Relaxed structures from a DFT study of these cases:
- the reaction Zr* + F* + C2H6(g) → Zr(C2H5)* + HF(g) at the added Zr atom (originally bonded to 6 F) on β-ZrF4(100) with one added ZrF4 unit
- the reaction Zr(C2H5)* + 3 F* → ZrF3(C2H5)(g) at the added Zr atom (originally bonded to 6 F) on β-ZrF4(100) with one added ZrF4 unit
- the reaction Zr* + 4 F* → ZrF4(g) at the added Zr atom (originally bonded to 6 F) on β-ZrF4(100) with one added ZrF4 unit
- the reaction Zr* + 4 F* + C2H6(g) → ZrF3(C2H5)(g) + HF(g) at the added Zr atom (originally bonded to 6 F) on β-ZrF4(100) with one added ZrF4 unit
- the etch reaction ZrF4(s) + C2H6(g) → ZrF3(C2H5)(g) + HF(g) of bulk ZrF4 (C2/c)
- the reaction Zr* + F* + Zn(C2H5)2(g) → Zr(C2H5)* + ZnF(C2H5)(g) at the added Zr atom (originally bonded to 6 F) on β-ZrF4(100) with one added ZrF4 unit
- the reaction Zr* + 4 F* + Zn(C2H5)2(g) → ZrF3(C2H5)(g) + ZnF(C2H5)(g) at the added Zr atom (originally bonded to 6 F) on β-ZrF4(100) with one added ZrF4 unit
- the added Zr atom (originally bonded to 6 F) carrying 1 C2H5 (the surface has 1 F fewer) on β-ZrF4(100) with one added ZrF4 unit

They can include metastable forms and reference structures, such as a clean host or a free molecule. Learned potentials proposed many of the starting structures, and made any amorphous part.

A slab (C2F131H5Zr33), relaxed in r2SCAN+rVV10 with the first 54 atoms held:
171
Lattice="12.5928 0 0 3.1541 12.1914 0 0 0 35" pbc="T T F"
F 8.293 0.229 6.013
F 3.203 1.425 6
F 3.574 6.325 6.014
F 11.076 7.521 6
F 10.513 4.226 6.604
F 6.764 6.041 6.618
F 5.794 10.322 6.604
F 14.638 12.137 6.617
F 1.495 4.386 6.896
F 9.369 10.482 6.896
F 5.878 0.895 7.079
F 13.751 6.991 7.079
F 4.005 3.724 7.285
F 11.879 9.819 7.285
Zr 4.113 1.719 7.613
Zr 2.83 5.574 7.57
Zr 11.987 7.815 7.613
Zr 10.704 11.67 7.57
F 10.845 2.102 8.087
F 6.126 8.197 8.088
F 8.74 5.354 8.188
F 4.021 11.45 8.188
F 11.486 5.972 8.32
F 6.767 12.068 8.32
F 4.787 5.819 8.4
F 12.66 11.915 8.4
Zr 11.532 0.152 8.48
Zr 10.416 4.125 8.471
Zr 6.812 6.248 8.48
Zr 5.697 10.221 8.471
F 7.436 0.999 9.049
F 2.662 2.151 9
F 2.717 7.094 9.049
F 10.536 8.247 9.001
F 0.376 1.393 9.327
F 5.309 2.244 9.284
F 8.855 3.015 9.265
F 12.305 3.808 9.312
F 6.688 4.335 9.289
F 8.249 7.488 9.327
F 13.182 8.34 9.285
F 4.135 9.111 9.265
F 7.586 9.904 9.312
F 14.561 10.431 9.289
F 2.225 4.56 9.396
F 10.1 10.656 9.396
F 10.72 0.757 10.428
Zr 7.088 2.545 10.386
Zr 1.327 2.974 10.4
F 10.132 5.055 10.414
F 6.001 6.853 10.428
Zr 2.369 8.641 10.386
Zr 9.201 9.069 10.4
F 5.413 11.15 10.414
F 14.058 7.055 11.427
F 11.021 9.421 11.41
F 6.196 0.978 11.456
F 1.845 1.197 11.455
F 8.64 1.629 11.485
F 3.095 3.365 11.495
F 5.619 3.499 11.548
F 8.034 4.036 11.464
F 9.706 7.298 11.451
F 3.925 7.739 11.508
F 3.321 10.141 11.471
F 12.288 2.459 11.563
F 13.409 4.639 11.553
F 7.549 8.553 11.555
F 13.519 9.578 11.576
F 8.666 10.724 11.55
F 12.232 0.102 12.346
Zr 9.38 5.384 12.334
F 7.485 6.174 12.327
Zr 4.672 11.489 12.348
Zr 10.608 1.469 12.365
F 10.299 3.485 12.368
Zr 5.893 7.56 12.372
F 5.582 9.596 12.418
F 5.086 5.701 12.813
F 11.389 5.681 12.779
F 6.679 11.806 12.772
F 13.011 11.782 12.775
F 10.598 11.342 12.944
Zr 12.145 9.928 13.116
F 4.634 1.793 13.179
Zr 4.304 3.806 13.174
F 2.684 5.18 13.215
Zr 13.394 5.994 13.17
F 12.442 7.893 13.189
Zr 8.696 12.091 13.175
F 2.221 7.455 13.826
F 9.357 6.733 13.939
F 10.432 9.041 13.864
F 1.497 0.613 13.99
F 9.283 1.799 13.969
F 2.632 2.792 13.987
F 6.271 3.613 14.042
F 13.059 4.022 14.027
F 8.656 4.332 14.016
F 4.638 7.945 14.039
F 6.91 1.194 14.093
F 11.795 1.85 14.079
F 7.137 7.923 14.05
F 8.369 10.221 14.075
F 3.86 10.41 14.054
F 13.966 9.765 14.166
F 11.841 10.888 15.047
F 4.854 0.238 15.149
Zr 0.975 2.311 15.13
F 4.195 4.449 15.124
F 12.882 6.256 15.112
Zr 8.897 8.392 15.109
Zr 3.053 8.8 15.101
Zr 7.851 2.753 15.159
F 10.751 7.623 15.827
F 9.64 3.159 16.122
F 3.547 6.924 16.084
F 12.766 0.693 16.216
F 2.63 1.415 16.244
F 1.924 3.822 16.22
F 14.059 8.188 16.227
F 8.29 0.96 16.272
F 6.106 2.288 16.305
F 7.346 9.169 16.265
F 9.732 9.923 16.313
F 7.49 4.356 16.443
F 8.355 6.894 16.425
F 4.652 9.198 16.419
F 15.059 10.411 16.441
F 12.178 3.089 16.493
Zr 3.36 5.107 17.046
F 12.188 9.416 17.027
Zr 11.205 11.198 16.992
Zr 4.531 1.176 17.059
F 5.427 5.459 17.144
Zr 12.4 7.245 17.131
F 6.856 11.457 17.249
F 11.48 5.427 17.304
F 14.083 5.926 17.366
F 9.446 12.179 17.436
F 4.045 3.159 17.459
F 13.097 11.783 17.643
Zr 6.037 9.687 17.894
Zr 15.167 11.833 17.892
Zr 10.715 3.505 17.981
Zr 7.309 5.813 17.973
F 6.206 7.612 17.953
F 4.521 11.279 17.997
F 9.187 4.932 18.245
F 10.654 7.77 18.27
F 11.762 1.544 18.458
F 9.324 2.348 18.611
F 13.076 7.696 18.847
F 10.768 10.414 18.834
F 4.412 1.073 18.936
F 3.505 5.343 18.905
F 7.816 9.634 18.894
F 8.277 7.144 19.272
F 6.708 4.817 19.444
F 11.584 4.001 19.584
F 5.222 9.401 19.57
F 14.946 10.994 19.556
Zr 9.603 8.761 19.742
H 10.651 6.433 20.732
F 9.386 10.027 21.135
C 10.342 7.357 21.234
H 11.261 7.872 21.567
H 8.483 6.595 22.053
C 9.399 7.084 22.398
H 9.117 8.005 22.911
H 9.848 6.419 23.141

A slab (C2F131H5Zr33), relaxed in r2SCAN+rVV10 with the first 54 atoms held:
171
Lattice="12.5928 0 0 3.1541 12.1914 0 0 0 35" pbc="T T F"
F 8.293 0.229 6.013
F 3.203 1.425 6
F 3.574 6.325 6.014
F 11.076 7.521 6
F 10.513 4.226 6.604
F 6.764 6.041 6.618
F 5.794 10.322 6.604
F 14.638 12.137 6.617
F 1.495 4.386 6.896
F 9.369 10.482 6.896
F 5.878 0.895 7.079
F 13.751 6.991 7.079
F 4.005 3.724 7.285
F 11.879 9.819 7.285
Zr 4.113 1.719 7.613
Zr 2.83 5.574 7.57
Zr 11.987 7.815 7.613
Zr 10.704 11.67 7.57
F 10.845 2.102 8.087
F 6.126 8.197 8.088
F 8.74 5.354 8.188
F 4.021 11.45 8.188
F 11.486 5.972 8.32
F 6.767 12.068 8.32
F 4.787 5.819 8.4
F 12.66 11.915 8.4
Zr 11.532 0.152 8.48
Zr 10.416 4.125 8.471
Zr 6.812 6.248 8.48
Zr 5.697 10.221 8.471
F 7.436 0.999 9.049
F 2.662 2.151 9
F 2.717 7.094 9.049
F 10.536 8.247 9.001
F 0.376 1.393 9.327
F 5.309 2.244 9.284
F 8.855 3.015 9.265
F 12.305 3.808 9.312
F 6.688 4.335 9.289
F 8.249 7.488 9.327
F 13.182 8.34 9.285
F 4.135 9.111 9.265
F 7.586 9.904 9.312
F 14.561 10.431 9.289
F 2.225 4.56 9.396
F 10.1 10.656 9.396
F 10.72 0.757 10.428
Zr 7.088 2.545 10.386
Zr 1.327 2.974 10.4
F 10.132 5.055 10.414
F 6.001 6.853 10.428
Zr 2.369 8.641 10.386
Zr 9.201 9.069 10.4
F 5.413 11.15 10.414
F 14.075 7.057 11.436
F 9.708 7.299 11.446
F 6.208 0.97 11.456
F 1.837 1.192 11.456
F 8.643 1.632 11.48
F 3.097 3.355 11.489
F 5.615 3.496 11.539
F 8.032 4.037 11.467
F 3.928 7.742 11.511
F 10.996 9.436 11.45
F 3.316 10.139 11.481
F 8.679 10.738 11.541
F 12.286 2.456 11.562
F 13.41 4.634 11.558
F 7.552 8.559 11.557
F 13.503 9.587 11.551
Zr 9.384 5.389 12.332
F 7.492 6.181 12.33
F 12.224 0.094 12.359
Zr 10.608 1.47 12.362
F 10.3 3.489 12.37
Zr 5.89 7.56 12.375
F 5.579 9.592 12.414
Zr 4.668 11.484 12.351
F 5.083 5.701 12.796
F 11.394 5.686 12.756
F 6.676 11.798 12.767
F 12.99 11.789 12.77
F 10.591 11.313 13.047
Zr 12.168 9.924 13.137
F 4.628 1.792 13.169
Zr 4.303 3.808 13.166
F 2.683 5.172 13.198
Zr 13.392 5.991 13.183
F 12.469 7.897 13.164
Zr 8.693 12.087 13.169
F 9.389 6.748 13.937
F 2.221 7.419 13.873
F 10.499 9.008 13.95
F 1.5 0.616 13.984
F 9.283 1.805 13.957
F 2.639 2.795 13.996
F 6.266 3.638 14.021
F 13.067 4.031 14.048
F 8.654 4.348 14.017
F 8.366 10.179 14.03
F 6.903 1.22 14.058
F 11.797 1.855 14.075
F 4.629 7.936 14.051
F 7.126 7.918 14.051
F 14.043 9.776 14.093
F 3.905 10.407 14.084
F 4.848 0.216 15.126
Zr 0.974 2.3 15.129
Zr 7.844 2.761 15.137
F 4.191 4.486 15.115
F 12.784 6.281 15.098
Zr 8.887 8.394 15.106
Zr 3.052 8.803 15.121
F 11.955 10.807 15.115
F 10.626 7.644 16.028
F 9.631 3.157 16.105
F 3.502 6.978 16.143
F 13.938 8.246 16.149
F 0.173 0.667 16.21
F 8.289 0.949 16.23
F 2.623 1.404 16.236
F 6.073 2.302 16.236
F 1.938 3.792 16.232
F 9.707 10.015 16.245
F 8.241 6.846 16.333
F 7.368 9.162 16.29
F 12.178 3.049 16.488
F 7.453 4.324 16.451
F 4.68 9.197 16.46
F 15.061 10.385 16.456
Zr 4.525 1.191 17.036
Zr 3.363 5.108 17.037
Zr 11.179 11.217 17.007
F 5.415 5.53 17.133
Zr 12.406 7.214 17.187
F 12.033 9.383 17.24
F 6.866 11.46 17.221
F 11.511 5.361 17.266
F 14.073 5.898 17.293
F 6.279 0.076 17.385
F 4.069 3.176 17.452
F 13.095 11.757 17.646
Zr 6.087 9.708 17.915
Zr 15.17 11.82 17.901
Zr 10.712 3.476 17.967
Zr 7.318 5.808 17.957
F 4.526 11.266 17.993
F 6.237 7.647 18.058
F 9.176 4.884 18.203
F 11.774 1.528 18.464
F 9.323 2.298 18.578
F 10.796 7.434 18.567
F 13.3 7.719 18.772
F 10.513 10.602 18.839
F 4.378 1.075 18.914
F 3.474 5.332 18.898
F 7.973 9.708 18.851
F 8.402 7.107 19.148
F 6.694 4.828 19.434
F 11.55 3.982 19.583
F 14.975 10.999 19.574
Zr 9.683 8.743 19.718
F 5.399 9.568 19.663
F 11.244 9.004 20.752
H 6.562 8.307 21.187
H 7.358 6.772 21.524
C 8.688 8.478 21.656
C 7.321 7.826 21.803
H 8.674 9.537 21.98
H 9.434 7.995 22.298
H 6.969 7.87 22.838

A slab (C2F131H5Zr33), relaxed in r2SCAN+rVV10 with the first 54 atoms held:
171
Lattice="12.5928 0 0 3.1541 12.1914 0 0 0 35" pbc="T T F"
F 8.293 0.229 6.013
F 3.203 1.425 6
F 3.574 6.325 6.014
F 11.076 7.521 6
F 10.513 4.226 6.604
F 6.764 6.041 6.618
F 5.794 10.322 6.604
F 14.638 12.137 6.617
F 1.495 4.386 6.896
F 9.369 10.482 6.896
F 5.878 0.895 7.079
F 13.751 6.991 7.079
F 4.005 3.724 7.285
F 11.879 9.819 7.285
Zr 4.113 1.719 7.613
Zr 2.83 5.574 7.57
Zr 11.987 7.815 7.613
Zr 10.704 11.67 7.57
F 10.845 2.102 8.087
F 6.126 8.197 8.088
F 8.74 5.354 8.188
F 4.021 11.45 8.188
F 11.486 5.972 8.32
F 6.767 12.068 8.32
F 4.787 5.819 8.4
F 12.66 11.915 8.4
Zr 11.532 0.152 8.48
Zr 10.416 4.125 8.471
Zr 6.812 6.248 8.48
Zr 5.697 10.221 8.471
F 7.436 0.999 9.049
F 2.662 2.151 9
F 2.717 7.094 9.049
F 10.536 8.247 9.001
F 0.376 1.393 9.327
F 5.309 2.244 9.284
F 8.855 3.015 9.265
F 12.305 3.808 9.312
F 6.688 4.335 9.289
F 8.249 7.488 9.327
F 13.182 8.34 9.285
F 4.135 9.111 9.265
F 7.586 9.904 9.312
F 14.561 10.431 9.289
F 2.225 4.56 9.396
F 10.1 10.656 9.396
F 10.72 0.757 10.428
Zr 7.088 2.545 10.386
Zr 1.327 2.974 10.4
F 10.132 5.055 10.414
F 6.001 6.853 10.428
Zr 2.369 8.641 10.386
Zr 9.201 9.069 10.4
F 5.413 11.15 10.414
F 14.062 7.052 11.426
F 11.013 9.424 11.422
F 6.192 0.981 11.458
F 1.845 1.197 11.456
F 8.64 1.625 11.484
F 3.1 3.367 11.488
F 5.617 3.499 11.547
F 8.036 4.029 11.467
F 9.707 7.298 11.452
F 3.924 7.739 11.509
F 3.321 10.14 11.474
F 8.667 10.733 11.54
F 12.289 2.457 11.565
F 13.413 4.635 11.561
F 7.55 8.555 11.553
F 13.517 9.579 11.571
F 12.231 0.1 12.348
Zr 9.382 5.385 12.334
F 7.488 6.17 12.314
Zr 4.672 11.488 12.349
Zr 10.608 1.468 12.365
F 10.301 3.484 12.366
Zr 5.893 7.559 12.37
F 5.584 9.596 12.416
F 5.086 5.701 12.816
F 11.39 5.682 12.773
F 6.678 11.808 12.773
F 13.008 11.783 12.775
F 10.596 11.336 12.96
Zr 12.15 9.929 13.123
F 4.63 1.794 13.197
Zr 4.303 3.806 13.171
F 2.684 5.183 13.22
Zr 13.393 5.997 13.173
F 12.446 7.893 13.173
Zr 8.697 12.089 13.174
F 2.218 7.454 13.83
F 9.364 6.736 13.941
F 10.456 9.032 13.897
F 1.494 0.61 13.991
F 9.286 1.8 13.97
F 2.61 2.798 13.961
F 6.276 3.622 14.034
F 13.049 4.039 14.047
F 8.664 4.335 14.018
F 4.64 7.949 14.042
F 7.137 7.901 14.036
F 8.371 10.202 14.041
F 6.912 1.203 14.08
F 11.797 1.847 14.084
F 3.871 10.408 14.062
F 13.976 9.764 14.155
Zr 0.976 2.311 15.127
F 4.193 4.424 15.126
F 12.853 6.285 15.112
Zr 8.886 8.395 15.106
Zr 3.056 8.799 15.105
F 11.857 10.882 15.059
F 4.877 0.216 15.152
Zr 7.849 2.756 15.155
F 10.705 7.62 15.889
F 9.639 3.153 16.125
F 3.536 6.909 16.066
F 0.209 0.691 16.24
F 2.654 1.425 16.212
F 1.928 3.809 16.223
F 14.055 8.2 16.227
F 7.293 9.18 16.191
F 8.273 0.96 16.27
F 6.096 2.299 16.291
F 9.706 9.946 16.294
F 7.492 4.356 16.441
F 8.315 6.912 16.428
F 15.051 10.426 16.422
F 12.176 3.078 16.496
F 4.628 9.177 16.462
Zr 3.363 5.103 17.043
F 12.154 9.401 17.046
Zr 11.187 11.196 16.999
Zr 4.534 1.181 17.056
F 5.426 5.469 17.132
Zr 12.402 7.241 17.138
F 6.83 11.47 17.231
F 11.493 5.416 17.31
F 14.079 5.911 17.343
F 6.281 0.005 17.446
F 4.048 3.164 17.478
F 13.092 11.778 17.629
Zr 6.079 9.685 17.884
Zr 15.161 11.823 17.892
Zr 10.712 3.499 17.979
Zr 7.306 5.81 17.98
F 6.192 7.614 17.976
F 4.498 11.218 18.038
F 9.189 4.932 18.234
F 10.706 7.714 18.371
F 11.752 1.532 18.462
F 9.318 2.35 18.617
F 7.974 9.587 18.672
F 13.169 7.711 18.815
F 10.742 10.447 18.839
F 4.383 1.067 18.931
F 3.502 5.372 18.9
F 8.263 7.115 19.291
F 6.693 4.77 19.418
F 11.571 3.997 19.591
F 14.9 10.981 19.553
F 5.502 9.502 19.67
Zr 9.599 8.74 19.8
H 11.625 8.959 20.613
H 10.435 6.346 20.964
F 9.149 10.005 21.137
C 10.269 7.352 21.345
H 12.443 7.625 21.298
C 11.522 8.188 21.441
H 9.665 7.341 22.249
H 11.569 8.794 22.343

A slab (C2F131H5Zr33), relaxed in r2SCAN+rVV10 with the first 54 atoms held:
171
Lattice="12.5928 0 0 3.1541 12.1914 0 0 0 35" pbc="T T F"
F 8.293 0.229 6.013
F 3.203 1.425 6
F 3.574 6.325 6.014
F 11.076 7.521 6
F 10.513 4.226 6.604
F 6.764 6.041 6.618
F 5.794 10.322 6.604
F 14.638 12.137 6.617
F 1.495 4.386 6.896
F 9.369 10.482 6.896
F 5.878 0.895 7.079
F 13.751 6.991 7.079
F 4.005 3.724 7.285
F 11.879 9.819 7.285
Zr 4.113 1.719 7.613
Zr 2.83 5.574 7.57
Zr 11.987 7.815 7.613
Zr 10.704 11.67 7.57
F 10.845 2.102 8.087
F 6.126 8.197 8.088
F 8.74 5.354 8.188
F 4.021 11.45 8.188
F 11.486 5.972 8.32
F 6.767 12.068 8.32
F 4.787 5.819 8.4
F 12.66 11.915 8.4
Zr 11.532 0.152 8.48
Zr 10.416 4.125 8.471
Zr 6.812 6.248 8.48
Zr 5.697 10.221 8.471
F 7.436 0.999 9.049
F 2.662 2.151 9
F 2.717 7.094 9.049
F 10.536 8.247 9.001
F 0.376 1.393 9.327
F 5.309 2.244 9.284
F 8.855 3.015 9.265
F 12.305 3.808 9.312
F 6.688 4.335 9.289
F 8.249 7.488 9.327
F 13.182 8.34 9.285
F 4.135 9.111 9.265
F 7.586 9.904 9.312
F 14.561 10.431 9.289
F 2.225 4.56 9.396
F 10.1 10.656 9.396
F 10.72 0.757 10.428
Zr 7.088 2.545 10.386
Zr 1.327 2.974 10.4
F 10.132 5.055 10.414
F 6.001 6.853 10.428
Zr 2.369 8.641 10.386
Zr 9.201 9.069 10.4
F 5.413 11.15 10.414
F 6.212 0.955 11.439
F 1.824 1.184 11.446
F 9.705 7.292 11.434
F 8.641 1.643 11.486
F 3.08 3.324 11.515
F 8.026 4.056 11.459
F 13.385 4.649 11.534
F 14.097 7.058 11.469
F 3.923 7.744 11.496
F 10.969 9.44 11.497
F 13.495 9.576 11.549
F 3.307 10.151 11.463
F 8.681 10.745 11.538
F 12.282 2.462 11.561
F 5.619 3.477 11.562
F 7.554 8.562 11.555
Zr 9.378 5.395 12.338
Zr 4.661 11.482 12.349
F 12.215 0.098 12.372
Zr 10.61 1.47 12.366
F 10.291 3.492 12.38
F 7.487 6.196 12.362
Zr 5.885 7.56 12.365
F 5.562 9.581 12.398
F 5.084 5.69 12.757
F 11.388 5.684 12.76
F 6.67 11.777 12.773
F 12.98 11.78 12.756
F 4.603 1.786 13.147
F 2.684 5.152 13.12
F 10.574 11.287 13.137
Zr 4.302 3.819 13.192
Zr 13.392 5.969 13.167
F 12.503 7.883 13.174
Zr 12.183 9.916 13.168
Zr 8.686 12.095 13.155
F 9.386 6.782 13.925
F 1.515 0.657 13.962
F 6.893 1.273 13.975
F 9.296 1.799 13.964
F 13.111 4.022 14.035
F 8.621 4.345 14.012
F 2.194 7.274 14.047
F 4.568 7.876 14.003
F 10.549 8.953 14.031
F 8.367 10.159 14.008
F 3.895 10.416 14.044
F 11.81 1.876 14.073
F 2.707 2.827 14.124
F 6.21 3.659 14.08
F 7.079 7.992 14.054
F 14.125 9.704 14.057
F 4.852 0.187 15.113
Zr 7.829 2.737 15.128
F 4.162 4.663 15.129
F 12.667 6.246 15.09
Zr 8.853 8.442 15.109
Zr 3.082 8.785 15.134
F 12.09 10.706 15.098
Zr 0.977 2.288 15.156
F 9.592 3.176 16.113
F 8.054 6.724 16.076
F 4.885 9.309 16.118
F 12.753 0.642 16.174
F 8.242 0.94 16.171
F 6.068 2.229 16.231
F 10.443 7.578 16.205
F 13.911 8.26 16.196
F 9.779 10.043 16.201
F 2.585 1.371 16.273
F 1.872 3.865 16.278
F 3.582 7.053 16.333
F 7.489 9.178 16.43
F 12.157 3.042 16.482
F 7.388 4.274 16.458
F 2.67 10.258 16.571
Zr 12.316 7.187 17.042
Zr 11.241 11.237 17.041
Zr 4.521 1.128 17.056
Zr 3.323 5.105 17.092
F 11.326 5.363 17.171
F 13.301 11.808 17.194
F 4.03 3.141 17.332
F 11.968 9.282 17.316
F 6.874 11.412 17.308
F 14.038 6.038 17.378
F 9.411 12.182 17.43
F 5.393 5.313 17.48
Zr 7.364 5.878 17.803
F 6.182 7.585 17.761
Zr 5.92 9.651 17.873
Zr 15.2 11.831 17.915
Zr 10.696 3.451 17.97
F 4.585 11.403 18.122
F 9.058 4.806 18.286
F 11.822 1.549 18.476
F 8.66 7.382 18.506
F 9.343 2.227 18.553
F 4.388 1.149 18.932
F 12.14 7.215 18.907
F 4.412 9.043 18.869
F 11.374 11.289 18.906
F 3.26 5.103 18.965
F 7.216 9.432 19.359
F 11.553 4.035 19.537
F 14.757 11.003 19.535
F 7.04 5.971 19.74
Zr 8.361 7.818 20.6
F 9.436 9.304 21.064
H 5.684 7.972 21.186
F 9.326 6.386 21.375
C 6.558 7.981 21.851
H 6.586 8.977 22.315
H 6.416 5.889 22.449
C 6.45 6.879 22.908
H 5.547 6.988 23.515
H 7.301 6.889 23.593
